Relaxed structures from a DFT study of Cl on O's site in a stack of monoclinic HfO2(001) between TaC(001) electrodes

They can include metastable forms and reference structures, such as a clean host or a free molecule. Learned potentials proposed many of the starting structures, and made any amorphous part.

A periodic cell (C65ClHf60O119Ta65), relaxed in r2SCAN:
310
Lattice="11.465 0 0 0.1213 11.555 0 0.0955 0.932 28.1631" pbc="T T T"
Ta 11.371 0.483 0.034
C 10.885 2.727 0.027
C 1.224 5.379 -0.002
Ta 3.38 5.733 0.042
Ta 5.175 8.577 0.035
Ta 9.772 9.397 0.019
C 9.167 0.073 0.063
Ta 4.252 1.349 0.07
Ta 8.792 2.351 0.088
Ta 1.616 3.16 0.083
Ta 6.089 3.961 0.086
Ta 7.958 6.669 0.057
Ta 0.867 7.597 0.058
C 4.869 10.717 0.081
Ta 7.114 11.22 0.09
Ta 10.516 4.999 0.201
Ta 5.629 6.259 2.136
C 11.357 0.501 2.224
Ta 2.092 0.931 2.197
C 4.304 1.375 2.225
Ta 6.533 1.835 2.19
C 1.665 3.158 2.232
Ta 3.893 3.598 2.231
C 6.081 4.047 2.244
C 10.51 4.954 2.248
C 3.467 5.825 2.211
C 7.875 6.729 2.21
Ta 10.107 7.224 2.242
C 0.847 7.61 2.224
Ta 3.046 8.052 2.215
C 5.269 8.5 2.203
Ta 7.503 8.937 2.158
C 9.688 9.396 2.216
Ta 0.419 9.849 2.225
C 2.641 10.269 2.203
C 7.066 11.162 2.238
Ta 9.293 11.583 2.248
C 8.726 2.282 2.253
Ta 10.909 2.675 2.262
Ta 8.245 4.526 2.264
Ta 1.313 5.393 2.255
Ta 4.846 10.712 2.253
C 2.098 0.942 4.433
Ta 4.32 1.381 4.434
C 6.514 1.834 4.449
Ta 1.656 3.162 4.446
C 3.879 3.605 4.443
Ta 6.095 4.066 4.437
C 8.303 4.506 4.441
Ta 3.479 5.838 4.429
C 5.672 6.276 4.431
Ta 7.868 6.73 4.44
C 3.055 8.046 4.415
Ta 5.277 8.493 4.447
C 7.478 8.943 4.446
C 0.434 9.837 4.431
Ta 2.636 10.269 4.45
C 4.846 10.717 4.441
Ta 7.056 11.155 4.445
Ta 11.371 0.506 4.455
Ta 8.708 2.286 4.47
C 10.934 2.723 4.479
Ta 10.515 4.961 4.461
C 1.255 5.384 4.46
C 10.095 7.172 4.47
Ta 0.844 7.604 4.465
Ta 9.681 9.378 4.455
C 9.27 11.617 4.453
C 4.299 1.387 6.635
C 6.08 4.055 6.648
Ta 8.295 4.516 6.622
Ta 3.066 8.005 6.613
Ta 0.379 9.842 6.63
Ta 4.9 10.709 6.63
C 7.067 11.175 6.647
C 11.365 0.501 6.677
Ta 2.123 0.991 6.661
Ta 6.479 1.841 6.713
C 8.728 2.285 6.666
Ta 10.961 2.718 6.714
C 1.679 3.172 6.678
Ta 3.851 3.632 6.657
C 10.514 4.95 6.692
Ta 1.271 5.362 6.677
C 3.466 5.831 6.668
Ta 5.684 6.277 6.719
C 7.884 6.72 6.651
Ta 10.058 7.193 6.722
C 0.833 7.607 6.666
C 5.276 8.498 6.66
Ta 7.508 8.951 6.748
C 9.681 9.4 6.657
C 2.641 10.268 6.651
Ta 9.259 11.597 6.663
Ta 2.624 10.194 8.702
Ta 11.421 0.517 8.818
Ta 4.238 1.294 8.786
Ta 8.769 2.315 8.769
Ta 1.684 3.191 8.85
Ta 6.008 3.98 8.807
C 8.303 4.485 8.81
Ta 10.552 4.918 8.827
Ta 7.899 6.546 8.816
Ta 0.853 7.618 8.817
C 3.045 8.04 8.838
Ta 5.229 8.581 8.802
Ta 9.753 9.522 8.823
Ta 7.069 11.285 8.802
C 2.131 0.945 8.911
C 3.848 3.605 8.885
Ta 3.415 5.879 8.858
C 0.458 9.837 8.857
C 4.831 10.705 8.91
C 9.305 11.657 8.914
C 6.49 1.861 8.951
C 1.254 5.396 8.966
C 5.681 6.248 8.961
C 10.025 7.145 9.024
C 7.509 9.027 8.982
C 10.93 2.729 9.145
O 4.284 1.472 10.946
O 7.845 6.423 10.941
O 0.312 7.716 10.926
O 3.723 5.802 11.029
O 5.712 8.386 10.963
O 9.679 9.691 11.032
O 0.9 11.683 10.981
Hf 6.206 1.824 11.126
O 5.887 3.986 11.141
Hf 5.824 6.038 11.108
O 7.044 11.411 11.074
O 1.516 2.972 11.202
Hf 7.551 9.48 11.156
Cl 8.47 2.821 11.276
Hf 9.809 7.006 11.32
O 2.962 8.69 11.319
O 10.482 5.083 11.403
Hf 2.488 0.993 11.663
Hf 10.923 3.187 11.821
Hf 10.959 10.854 12.045
Hf 2.799 4.413 12.082
Hf 1.571 7.873 12.351
Hf 4.519 9.089 12.422
O 10.362 1.225 12.461
O 8.43 8.227 12.549
O 3.575 10.914 12.601
O 1.695 5.895 12.777
O 3.185 2.548 13.169
O 5.435 7.23 13.231
O 0.796 9.61 13.182
O 6.399 9.822 13.305
O 1.471 0.625 13.517
O 5.935 1.553 13.536
O 11.07 7.283 13.529
O 9.514 3.241 13.64
O 0.735 3.725 13.619
O 4.172 4.851 13.605
O 3.227 8.46 13.929
O 8.139 6.076 13.951
O 10.159 10.781 13.954
Hf 7.323 7.871 14.18
Hf 9.574 1.265 14.377
Hf 4.896 3.124 14.414
Hf 2.469 10.535 14.387
Hf 0.398 5.676 14.479
Hf 1.663 2.237 14.748
Hf 6.261 11.353 14.695
Hf 4.143 6.645 14.819
Hf 10.85 9.025 14.832
Hf 8.519 4.444 14.903
O 6.562 3.962 15.187
O 8.899 8.621 15.242
O 4.301 11.044 15.158
O 11.206 1.705 15.309
O 2.072 6.296 15.292
O 8.146 11.786 15.473
O 3.545 2.455 15.761
O 10.462 4.799 15.768
O 5.979 7.008 15.8
O 1.301 9.407 15.773
O 6.61 9.602 16.029
O 8.915 2.563 16.1
O 11.28 7.222 16.138
O 2.085 11.879 16.053
O 4.346 4.948 16.192
O 5.783 1.029 16.434
O 1.289 3.389 16.494
O 3.675 7.841 16.544
O 10.492 10.137 16.605
O 8.207 5.443 16.747
Hf 10.761 2.901 17.048
Hf 1.69 7.518 17.047
Hf 8.482 9.765 16.968
Hf 3.953 12.109 17.011
Hf 6.195 5.199 17.102
Hf 7.531 1.584 17.332
Hf 5.391 8.511 17.397
Hf 0.78 10.819 17.424
Hf 3.026 3.935 17.455
Hf 9.948 6.227 17.467
O 11.255 1.094 17.82
O 8.962 7.993 17.822
O 4.454 10.32 17.795
O 6.665 3.376 17.854
O 2.167 5.76 17.915
O 8.562 11.473 18.237
O 3.873 2.205 18.345
O 10.836 4.531 18.399
O 6.264 6.819 18.442
O 1.705 9.136 18.398
O 2.481 11.678 18.625
O 9.281 2.473 18.664
O 7.047 9.39 18.654
O 4.748 4.741 18.808
O 0.154 7.085 18.757
O 6.479 1.239 19.168
O 1.926 3.59 19.22
O 4.295 8.181 19.216
O 11.242 10.523 19.258
O 8.917 5.925 19.354
Hf 10.131 0.754 19.601
Hf 3.369 9.993 19.629
Hf 5.637 3.05 19.69
Hf 1.076 5.419 19.697
Hf 7.936 7.717 19.687
Hf 2.382 1.755 19.988
Hf 9.36 4.087 20.047
Hf 7.101 11.019 20.021
Hf 4.814 6.434 20.129
Hf 0.185 8.724 20.12
O 0.38 1.462 20.412
O 9.649 8.511 20.395
O 5.103 10.699 20.427
O 7.372 3.67 20.544
O 2.826 6.024 20.549
O 4.261 2.075 20.923
O 8.971 11.267 20.884
O 11.235 4.371 21
O 6.701 6.663 21.083
O 2.093 9.008 21.055
O 2.798 11.473 21.198
O 9.585 2.189 21.257
O 7.35 9.174 21.277
O 0.575 6.819 21.39
O 5.166 4.476 21.527
O 2.01 2.806 21.823
O 4.41 7.593 21.828
O 6.733 12.18 21.865
O 9.033 4.929 21.985
O 11.26 9.727 21.982
Hf 4.716 11.8 22.197
Hf 11.464 2.473 22.272
Hf 2.466 7.171 22.33
Hf 9.205 9.488 22.278
Hf 7.079 4.751 22.384
Hf 8.301 1.437 22.646
Hf 3.669 3.474 22.619
Hf 10.799 5.713 22.729
Hf 1.554 10.528 22.681
O 9.647 7.464 22.8
Hf 6.147 8.152 22.774
O 0.618 12.29 23.11
O 3.148 5.425 23.156
O 5.295 10.084 23.175
O 4.535 1.863 23.508
O 7.243 3.043 23.494
O 9.169 11.29 23.459
O 0.225 4.034 23.581
O 6.941 6.344 23.71
O 2.426 8.83 23.724
O 3.239 11.415 23.698
O 9.938 2.149 23.863
O 7.845 9 23.879
O 1.043 6.652 24.057
O 4.966 7.922 24.419
O 2.773 3.325 24.52
O 9.824 5.396 24.62
O 0.592 10.336 24.598
Hf 8.801 7.128 24.652
Hf 4.059 9.772 24.808
Hf 10.703 11.808 24.825
Hf 2.269 5.233 25.04
Hf 3.246 1.454 25.183
Hf 0.694 8.434 25.161
O 10.306 8.172 25.281
Hf 10.626 3.551 25.434
Hf 6.772 2.725 25.923
Hf 5.674 6.693 25.895
Hf 7.614 10.161 25.889
O 7.245 12.174 25.921
O 11.38 1.662 25.991
O 6.193 4.771 25.993
O 3.594 6.362 25.995
O 4.763 2.148 26.114
O 8.759 3.171 26.122
O 0.927 4.352 26.14
O 7.556 7.755 26.104
O 5.58 9.805 26.074
O 9.623 10.642 26.056
O 3.109 11.176 26.081
C 2.207 1.881 28
C 6.642 2.746 28.125
C 5.726 7.151 28.067
C 10.187 8.098 28.148
C 3.167 8.973 28.072
C 7.591 9.917 28.078
C 0.546 10.773 28.088
C 3.939 4.499 28.159
C 8.417 5.448 28.156
Ta 2.714 11.213 28.154

A periodic cell (C65ClHf60O119Ta65), relaxed in r2SCAN:
310
Lattice="11.465 0 0 0.1213 11.555 0 0.0955 0.932 28.1631" pbc="T T T"
C 9.189 0.066 0.048
Ta 11.392 0.477 0.017
C 10.906 2.717 0.007
Ta 3.406 5.728 0.031
Ta 7.978 6.66 0.045
Ta 0.891 7.588 0.048
Ta 5.198 8.571 0.021
Ta 9.794 9.387 0.005
Ta 4.276 1.343 0.058
Ta 8.809 2.34 0.073
Ta 1.639 3.153 0.066
Ta 6.115 3.952 0.069
C 4.891 10.71 0.074
Ta 7.138 11.219 0.077
Ta 10.538 4.991 0.181
Ta 5.659 6.251 2.124
C 11.384 0.492 2.205
Ta 2.115 0.922 2.185
C 4.332 1.365 2.209
Ta 6.567 1.826 2.175
C 8.753 2.271 2.235
Ta 10.933 2.665 2.231
C 1.692 3.147 2.209
Ta 3.92 3.591 2.216
C 6.108 4.039 2.225
Ta 8.273 4.516 2.249
C 10.537 4.947 2.223
Ta 1.339 5.382 2.241
C 3.494 5.816 2.196
C 7.902 6.721 2.196
Ta 10.134 7.215 2.227
C 0.873 7.602 2.213
Ta 3.072 8.041 2.203
C 5.297 8.491 2.192
Ta 7.531 8.931 2.151
C 9.716 9.386 2.208
Ta 0.445 9.842 2.213
C 2.667 10.26 2.197
Ta 4.873 10.699 2.244
C 7.094 11.152 2.224
Ta 9.322 11.572 2.234
Ta 11.4 0.49 4.434
C 2.131 0.927 4.415
Ta 4.356 1.368 4.416
C 6.544 1.821 4.431
Ta 8.739 2.274 4.439
Ta 1.686 3.145 4.42
C 3.912 3.594 4.415
Ta 6.126 4.054 4.418
C 8.334 4.497 4.418
Ta 10.549 4.951 4.426
C 1.286 5.376 4.436
Ta 3.509 5.828 4.41
C 5.704 6.266 4.417
Ta 7.901 6.723 4.423
C 3.085 8.035 4.406
Ta 5.308 8.48 4.437
C 7.51 8.932 4.438
C 0.465 9.826 4.426
Ta 2.664 10.255 4.441
C 4.877 10.705 4.429
Ta 7.089 11.145 4.433
C 9.301 11.606 4.437
C 10.966 2.711 4.455
C 10.125 7.164 4.46
Ta 0.872 7.602 4.46
Ta 9.717 9.368 4.452
C 11.401 0.486 6.643
Ta 2.158 0.963 6.642
C 4.336 1.37 6.617
C 8.761 2.275 6.632
C 1.719 3.156 6.635
Ta 3.888 3.618 6.612
C 6.117 4.042 6.624
Ta 8.349 4.502 6.591
C 10.55 4.941 6.649
Ta 1.292 5.35 6.642
C 7.918 6.708 6.639
Ta 3.113 7.995 6.603
Ta 0.42 9.832 6.636
C 2.676 10.253 6.644
Ta 4.932 10.69 6.613
C 7.103 11.159 6.635
Ta 9.297 11.594 6.643
Ta 6.519 1.824 6.695
Ta 10.997 2.71 6.716
C 3.501 5.818 6.652
Ta 5.729 6.269 6.704
Ta 10.079 7.166 6.721
C 0.866 7.596 6.661
C 5.311 8.483 6.653
Ta 7.532 8.942 6.74
C 9.715 9.386 6.664
Ta 8.75 2.3 8.746
Ta 2.666 10.182 8.703
Ta 11.463 0.472 8.787
Ta 4.299 1.287 8.77
Ta 1.787 3.188 8.791
C 3.897 3.588 8.822
Ta 6.041 3.962 8.781
C 8.336 4.471 8.765
Ta 10.596 4.93 8.815
Ta 3.457 5.856 8.845
Ta 7.909 6.515 8.81
Ta 0.895 7.605 8.808
C 3.083 8.017 8.826
Ta 5.268 8.564 8.804
Ta 9.786 9.519 8.832
Ta 7.107 11.272 8.792
C 2.183 0.92 8.906
C 6.522 1.845 8.938
C 1.301 5.378 8.912
C 0.502 9.839 8.911
C 4.869 10.684 8.893
C 9.339 11.653 8.878
C 10.985 2.708 9.005
C 5.703 6.228 8.957
C 10.047 7.119 9.015
C 7.551 9.019 8.985
O 4.334 1.459 10.926
O 7.866 6.322 10.929
O 0.304 7.637 10.906
O 0.581 0.583 10.967
O 3.715 5.668 11.029
O 5.736 8.372 10.958
Hf 6.265 1.815 11.135
O 1.662 3.035 11.113
O 5.949 3.961 11.097
Hf 5.813 5.999 11.107
O 9.681 9.864 11.052
O 7.073 11.399 11.056
Hf 11.032 2.823 11.159
Cl 8.525 2.862 11.218
O 10.595 4.881 11.16
Hf 7.607 9.47 11.165
Hf 9.853 6.792 11.292
O 2.97 8.685 11.297
Hf 2.537 1.022 11.659
Hf 10.954 10.979 12.085
Hf 2.735 4.428 12.251
Hf 1.539 7.938 12.334
Hf 4.527 9.08 12.411
O 8.472 8.162 12.5
O 10.296 1.32 12.555
O 3.551 10.91 12.574
O 1.766 6.037 12.862
O 0.763 9.664 13.15
O 3.202 2.484 13.153
O 5.41 7.194 13.207
O 6.406 9.791 13.309
O 1.441 0.63 13.492
O 5.904 1.482 13.504
O 11.037 7.28 13.507
O 0.99 3.867 13.729
O 4.179 4.795 13.694
O 8.578 2.855 13.774
O 8.112 5.982 13.899
O 3.22 8.496 13.923
O 10.065 10.756 13.92
Hf 7.337 7.772 14.111
Hf 9.456 1.246 14.445
Hf 4.913 3.019 14.425
Hf 2.442 10.541 14.382
Hf 0.401 5.71 14.512
Hf 6.234 11.307 14.718
Hf 1.625 2.257 14.758
Hf 4.112 6.654 14.848
Hf 10.775 9.025 14.804
Hf 8.407 4.374 14.961
O 8.825 8.602 15.24
O 4.265 11.068 15.156
O 11.141 1.858 15.256
O 6.432 3.999 15.319
O 2.056 6.336 15.354
O 8.099 11.731 15.564
O 10.398 4.754 15.684
O 1.239 9.411 15.744
O 3.51 2.489 15.77
O 5.955 7.043 15.796
O 11.232 7.211 16.141
O 6.544 9.661 16.089
O 2.043 11.877 16.053
O 8.893 2.55 16.248
O 4.265 5.072 16.303
O 5.733 1.11 16.391
O 3.637 7.899 16.549
O 1.272 3.371 16.557
O 10.441 10.143 16.581
O 8.151 5.461 16.782
Hf 3.789 0.585 17.013
Hf 8.431 9.79 16.975
Hf 10.746 2.913 17.078
Hf 6.135 5.211 17.148
Hf 1.652 7.538 17.058
Hf 7.472 1.59 17.376
Hf 5.351 8.534 17.407
Hf 0.735 10.82 17.412
Hf 2.987 3.965 17.481
Hf 9.886 6.242 17.465
O 11.196 1.079 17.8
O 8.928 8.009 17.835
O 4.428 10.363 17.811
O 6.648 3.398 17.922
O 2.124 5.791 17.949
O 8.524 11.481 18.281
O 3.84 2.226 18.359
O 10.801 4.57 18.394
O 1.679 9.166 18.396
O 6.223 6.853 18.468
O 2.438 11.706 18.624
O 9.277 2.484 18.74
O 7.018 9.403 18.677
O 11.579 7.119 18.767
O 4.727 4.754 18.868
O 6.422 1.238 19.189
O 4.252 8.206 19.228
O 1.901 3.621 19.258
O 11.204 10.527 19.255
O 8.881 5.938 19.376
Hf 10.102 0.761 19.618
Hf 3.335 10.022 19.628
Hf 5.614 3.066 19.731
Hf 1.038 5.449 19.707
Hf 7.907 7.73 19.698
Hf 2.357 1.775 19.992
Hf 7.076 11.024 20.04
Hf 9.329 4.099 20.07
Hf 4.783 6.467 20.141
Hf 0.154 8.741 20.123
O 0.355 1.478 20.408
O 9.62 8.531 20.408
O 5.076 10.704 20.444
O 7.353 3.66 20.598
O 2.797 6.049 20.562
O 4.231 2.081 20.942
O 8.946 11.282 20.919
O 11.205 4.381 21.01
O 6.674 6.672 21.108
O 2.064 9.022 21.061
O 2.771 11.487 21.201
O 9.567 2.193 21.291
O 7.326 9.184 21.294
O 0.546 6.831 21.401
O 5.152 4.473 21.568
O 1.986 2.806 21.841
O 4.386 7.614 21.846
O 6.708 12.196 21.884
O 9.009 4.933 22.019
O 11.238 9.734 22
Hf 4.692 11.81 22.202
Hf 11.444 2.478 22.276
Hf 2.441 7.184 22.334
Hf 9.189 9.496 22.288
Hf 7.057 4.749 22.417
Hf 3.644 3.48 22.632
Hf 8.285 1.432 22.663
Hf 10.784 5.716 22.734
Hf 1.541 10.533 22.683
O 9.624 7.464 22.8
Hf 6.131 8.157 22.778
O 0.588 12.286 23.103
O 3.126 5.435 23.16
O 5.283 10.093 23.184
O 4.517 1.871 23.518
O 7.228 3.04 23.543
O 9.146 11.291 23.487
O 0.214 4.04 23.585
O 6.923 6.352 23.739
O 2.418 8.838 23.733
O 3.22 11.423 23.704
O 9.93 2.15 23.879
O 7.83 9.006 23.89
O 1.031 6.664 24.064
O 4.957 7.929 24.429
O 2.774 3.34 24.541
O 9.826 5.402 24.64
O 0.598 10.35 24.61
Hf 8.801 7.128 24.653
Hf 4.057 9.777 24.811
Hf 10.704 11.816 24.824
Hf 2.269 5.253 25.045
Hf 3.242 1.463 25.19
Hf 0.689 8.446 25.162
O 10.299 8.191 25.265
Hf 10.633 3.553 25.433
Hf 6.784 2.723 25.89
Hf 5.689 6.689 25.878
Hf 7.627 10.161 25.865
O 7.261 12.172 25.909
O 11.406 1.662 25.983
O 6.206 4.765 25.983
O 3.615 6.358 25.997
O 4.778 2.14 26.11
O 8.768 3.163 26.119
O 0.931 4.359 26.137
O 7.564 7.761 26.106
O 5.594 9.81 26.07
O 9.634 10.637 26.06
O 3.123 11.179 26.085
C 2.232 1.873 27.987
C 6.661 2.738 28.111
C 3.962 4.49 28.147
C 8.439 5.443 28.137
C 1.344 6.306 28.148
C 5.748 7.144 28.058
C 10.21 8.093 28.133
C 3.19 8.967 28.058
C 7.612 9.911 28.07
C 0.568 10.764 28.081
Ta 2.737 11.204 28.146

A periodic cell (C65ClHf60O119Ta65), relaxed in r2SCAN:
310
Lattice="11.465 0 0 0.1213 11.555 0 0.0955 0.932 28.1631" pbc="T T T"
Ta 11.395 0.478 0.017
C 10.907 2.719 0.013
Ta 3.409 5.736 0.029
Ta 7.972 6.661 0.046
Ta 5.208 8.581 0.024
Ta 9.788 9.391 0.005
C 9.187 0.065 0.053
Ta 4.272 1.336 0.059
Ta 8.811 2.343 0.073
Ta 1.633 3.162 0.068
Ta 6.11 3.945 0.069
Ta 0.888 7.587 0.055
C 4.89 10.713 0.072
Ta 7.138 11.222 0.081
Ta 10.538 4.993 0.185
Ta 5.656 6.254 2.123
C 11.382 0.492 2.21
Ta 2.11 0.923 2.192
C 4.33 1.366 2.21
Ta 6.565 1.83 2.181
C 8.753 2.272 2.238
Ta 10.937 2.661 2.236
C 1.692 3.147 2.215
Ta 3.914 3.586 2.219
C 6.106 4.041 2.229
C 10.537 4.947 2.225
Ta 1.341 5.381 2.243
C 3.493 5.815 2.197
C 7.9 6.72 2.198
Ta 10.129 7.221 2.235
C 0.873 7.603 2.216
Ta 3.073 8.041 2.21
C 5.297 8.491 2.193
Ta 7.531 8.924 2.151
C 9.715 9.387 2.212
Ta 0.443 9.846 2.219
C 2.666 10.261 2.197
Ta 4.869 10.7 2.247
C 7.093 11.151 2.226
Ta 9.324 11.571 2.238
Ta 8.272 4.521 2.252
Ta 11.398 0.485 4.442
C 2.128 0.928 4.42
Ta 4.351 1.369 4.417
C 6.541 1.819 4.433
Ta 8.736 2.271 4.446
Ta 1.682 3.146 4.423
C 3.911 3.595 4.419
Ta 6.123 4.06 4.427
C 8.332 4.497 4.418
Ta 10.544 4.956 4.428
C 1.284 5.378 4.441
Ta 3.514 5.83 4.413
C 5.704 6.267 4.416
Ta 7.898 6.722 4.416
C 3.083 8.035 4.41
Ta 5.307 8.475 4.427
C 7.508 8.932 4.444
C 0.463 9.825 4.431
Ta 2.662 10.253 4.449
C 4.875 10.701 4.436
Ta 7.088 11.144 4.429
C 9.298 11.605 4.444
C 10.965 2.711 4.459
C 10.124 7.164 4.464
Ta 0.871 7.605 4.465
Ta 9.714 9.369 4.458
C 4.332 1.367 6.624
C 8.762 2.272 6.637
C 1.709 3.154 6.642
Ta 3.852 3.614 6.612
C 6.113 4.034 6.621
Ta 8.382 4.498 6.581
C 7.918 6.715 6.648
Ta 3.11 7.993 6.604
Ta 0.416 9.831 6.643
Ta 4.931 10.688 6.619
C 7.102 11.146 6.643
C 11.398 0.486 6.652
Ta 2.158 0.967 6.651
Ta 6.521 1.759 6.68
Ta 11.008 2.714 6.719
C 10.554 4.942 6.653
Ta 1.279 5.347 6.652
C 3.497 5.816 6.657
Ta 5.734 6.292 6.712
Ta 10.074 7.158 6.727
C 0.864 7.597 6.67
C 5.305 8.494 6.652
C 9.712 9.385 6.675
C 2.672 10.254 6.651
Ta 9.288 11.596 6.652
Ta 7.52 8.969 6.756
Ta 8.727 2.295 8.742
Ta 6.071 3.984 8.671
Ta 2.67 10.192 8.705
Ta 11.454 0.461 8.797
Ta 4.313 1.326 8.782
Ta 1.786 3.182 8.811
C 3.911 3.586 8.84
C 8.331 4.473 8.75
Ta 10.578 4.942 8.826
Ta 3.469 5.84 8.846
Ta 7.891 6.505 8.823
Ta 0.901 7.612 8.818
C 3.08 8.01 8.828
Ta 5.262 8.518 8.813
Ta 9.779 9.508 8.843
Ta 7.09 11.295 8.82
C 2.187 0.919 8.919
C 1.3 5.378 8.923
C 0.498 9.838 8.915
C 4.869 10.676 8.884
C 9.331 11.655 8.891
C 6.516 1.883 8.991
C 10.965 2.709 9.014
C 5.699 6.227 8.963
C 10.033 7.119 9.023
C 7.541 9.005 8.998
O 4.334 1.398 10.92
O 7.849 6.274 10.946
O 0.27 7.673 10.901
O 0.551 0.583 10.962
O 3.768 5.626 11.043
O 5.721 8.293 10.975
O 1.614 3.032 11.094
O 9.658 9.865 11.06
O 7.052 11.38 11.067
Hf 10.992 2.83 11.172
Cl 8.428 2.961 11.206
O 10.574 4.885 11.167
Hf 5.797 6.1 11.155
Hf 7.603 9.454 11.183
Hf 6.229 1.756 11.318
Hf 9.842 6.799 11.337
O 2.984 8.614 11.3
Hf 2.509 1.023 11.652
Hf 10.929 10.989 12.094
O 5.696 3.671 12.196
Hf 2.691 4.434 12.247
Hf 1.514 7.943 12.334
Hf 4.505 9.074 12.434
O 10.229 1.33 12.521
O 8.452 8.14 12.495
O 3.514 10.888 12.544
O 1.638 6.02 12.764
O 3.171 2.483 13.1
O 0.746 9.669 13.148
O 5.401 7.162 13.216
O 6.403 9.743 13.312
O 1.429 0.639 13.477
O 5.939 1.303 13.482
O 10.99 7.287 13.488
O 0.974 3.863 13.725
O 8.517 2.831 13.785
O 3.912 4.881 13.822
O 8.133 5.995 13.909
O 3.206 8.504 13.92
O 10.062 10.769 13.927
Hf 5.055 3.144 14.044
Hf 7.323 7.772 14.152
Hf 2.427 10.554 14.379
Hf 9.454 1.251 14.459
Hf 0.374 5.705 14.486
Hf 1.692 2.273 14.755
Hf 10.775 9.028 14.813
Hf 6.245 11.261 14.77
Hf 4.087 6.667 14.879
Hf 8.379 4.37 14.96
O 4.261 11.038 15.138
O 11.152 1.871 15.235
O 8.83 8.614 15.237
O 6.382 4.053 15.285
O 2.01 6.398 15.308
O 8.134 11.708 15.595
O 3.584 2.514 15.705
O 10.388 4.755 15.674
O 1.237 9.426 15.742
O 5.963 7.057 15.803
O 2.041 11.896 16.032
O 11.206 7.226 16.132
O 6.566 9.611 16.092
O 8.895 2.551 16.245
O 4.25 5.18 16.381
O 5.779 0.974 16.477
O 1.288 3.375 16.537
O 3.616 7.923 16.567
O 10.45 10.137 16.593
O 8.148 5.454 16.78
Hf 3.805 0.622 16.975
Hf 8.443 9.789 16.988
Hf 10.762 2.912 17.053
Hf 6.129 5.209 17.149
Hf 1.635 7.538 17.055
Hf 7.494 1.574 17.395
Hf 3.021 3.945 17.428
Hf 5.342 8.536 17.415
Hf 0.749 10.831 17.409
Hf 9.884 6.234 17.454
O 11.197 1.082 17.794
O 8.928 8.002 17.836
O 4.418 10.366 17.802
O 6.637 3.38 17.9
O 2.099 5.775 17.91
O 8.545 11.467 18.308
O 3.866 2.223 18.352
O 10.804 4.566 18.383
O 1.676 9.169 18.398
O 6.226 6.854 18.476
O 2.439 11.719 18.608
O 9.281 2.481 18.737
O 7.023 9.405 18.684
O 11.582 7.119 18.761
O 4.743 4.749 18.885
O 6.465 1.247 19.226
O 1.917 3.614 19.228
O 4.258 8.211 19.241
O 11.216 10.534 19.26
O 8.887 5.935 19.375
Hf 10.111 0.762 19.617
Hf 3.343 10.033 19.608
Hf 5.626 3.062 19.726
Hf 1.053 5.436 19.678
Hf 7.914 7.726 19.695
Hf 2.368 1.781 19.975
Hf 7.09 11.019 20.047
Hf 9.341 4.096 20.061
Hf 4.793 6.464 20.136
Hf 0.164 8.74 20.113
O 0.366 1.483 20.404
O 9.625 8.537 20.407
O 5.085 10.71 20.44
O 2.802 6.052 20.547
O 7.362 3.67 20.595
O 4.239 2.081 20.94
O 8.956 11.29 20.941
O 11.216 4.379 21.001
O 6.684 6.67 21.116
O 2.07 9.022 21.059
O 2.776 11.487 21.192
O 9.577 2.196 21.292
O 7.334 9.181 21.302
O 0.55 6.83 21.393
O 5.162 4.472 21.581
O 1.994 2.813 21.83
O 4.394 7.604 21.852
O 6.715 12.188 21.903
O 9.021 4.933 22.018
O 11.246 9.733 22.003
Hf 4.699 11.808 22.193
Hf 11.457 2.479 22.266
Hf 2.443 7.185 22.318
Hf 9.199 9.495 22.287
Hf 7.068 4.747 22.413
Hf 3.652 3.48 22.625
Hf 8.296 1.422 22.659
Hf 10.794 5.716 22.72
Hf 1.55 10.531 22.671
O 9.632 7.465 22.803
Hf 6.138 8.15 22.773
O 0.599 12.287 23.104
O 3.12 5.431 23.151
O 5.288 10.088 23.182
O 4.527 1.87 23.517
O 9.151 11.288 23.503
O 7.239 3.037 23.55
O 0.222 4.042 23.582
O 6.93 6.35 23.745
O 2.424 8.837 23.731
O 3.23 11.421 23.698
O 9.942 2.149 23.881
O 7.838 9.006 23.898
O 1.033 6.667 24.061
O 4.962 7.927 24.432
O 2.777 3.335 24.538
O 9.832 5.399 24.642
Hf 8.809 7.125 24.65
O 0.605 10.347 24.609
Hf 4.065 9.775 24.802
Hf 10.715 11.815 24.822
Hf 2.268 5.25 25.033
Hf 3.257 1.462 25.173
Hf 0.696 8.444 25.159
O 10.307 8.186 25.274
Hf 10.636 3.553 25.419
Hf 6.788 2.723 25.877
Hf 5.695 6.686 25.873
Hf 7.631 10.163 25.852
O 7.263 12.171 25.909
O 11.402 1.66 25.994
O 6.206 4.76 25.984
O 3.615 6.349 25.997
O 4.782 2.143 26.115
O 8.771 3.163 26.123
O 0.935 4.354 26.137
O 7.572 7.753 26.109
O 5.599 9.81 26.072
O 9.639 10.638 26.067
O 3.127 11.183 26.084
C 2.23 1.873 28.001
C 6.662 2.737 28.113
C 8.439 5.441 28.142
C 1.343 6.308 28.149
C 5.748 7.142 28.056
C 10.21 8.093 28.143
C 3.189 8.969 28.064
C 7.612 9.912 28.068
C 0.567 10.765 28.087
Ta 2.739 11.194 28.142
C 3.964 4.491 28.154
